Y10BC (C2/m)

This crystal was derived from Y5C (R-3m; itself a constructed crystal) by replacing 50% of the C by B in an ordered pattern.

How was it computed?
The geometry is from PBEsol (420 eV cutoff) under symmetry constraints. Values from the hybrid HSE06, the machine-learned potential SevenNet-l3i5 and r2SCAN follow a separate relaxation.

Computing times, on virtual CPUs of a shared Intel Xeon server
Method | k-points | One run
PBEsol | 9×6×9 | 2.4 min on 6 CPUs
r2SCAN | 9×6×9 | 2.9 min on 6 CPUs
HSE12s | 9×6×9 | 6.8 min on 16 CPUs
HSE06 | 9×6×9 | 6.4 min on 16 CPUs
SevenNet-l3i5 | n/a | under 1 s on 1 CPU
One run is the wall time to compute the 12-atom cell from scratch, at fixed geometry with those k-points, plus any analysis of its bands, orbitals and charges, which differs between methods.

The formation energy's elemental references include diamond-cubic C. HSE06 tends to make a metal's bands too wide and its moments too large, so a GGA is often nearer to measurement. The density of states is a broadened average over interpolated bands, and can be 20% or more from the value at the Fermi level itself.

Where are the atoms?
data_Y10BC
_symmetry_space_group_name_H-M 'C2/m'
_symmetry_Int_Tables_number 12
_cell_length_a 29.787
_cell_length_b 3.506
_cell_length_c 6.289
_cell_angle_alpha 90
_cell_angle_beta 93.79
_cell_angle_gamma 90
loop_
_atom_site_label
_atom_site_fract_x
_atom_site_fract_y
_atom_site_fract_z
B1 0 0 0.5
C1 0 0.5 0
Y1 0.2502 0 0.2499
Y2 0.0455 0 0.8543
Y3 0.5487 0 0.3315
Y4 0.1545 0 0.5435
Y5 0.6555 0 0.0461

What does the calculation predict?
Method | Formation energy (eV/atom) | Volume per atom (Å³) | Bulk modulus (GPa) | Density of states within 0.4 eV of E_F (states/eV per atom)
PBEsol | −0.040 | 27.31 | n/a | 1.34
HSE06 | −0.066 | 29.29 | n/a | 1.04
SevenNet-l3i5 | −0.085 | 27.95 | 45 | n/a
r2SCAN | −0.086 | 29.12 | n/a | 1.29

It has no band gap in PBEsol, and the states at the Fermi level are mainly Y d. It has none in HSE12s or HSE06 either.

What is known of its stability?
At 0 K, PBEsol finds no imaginary vibration at the zone centre.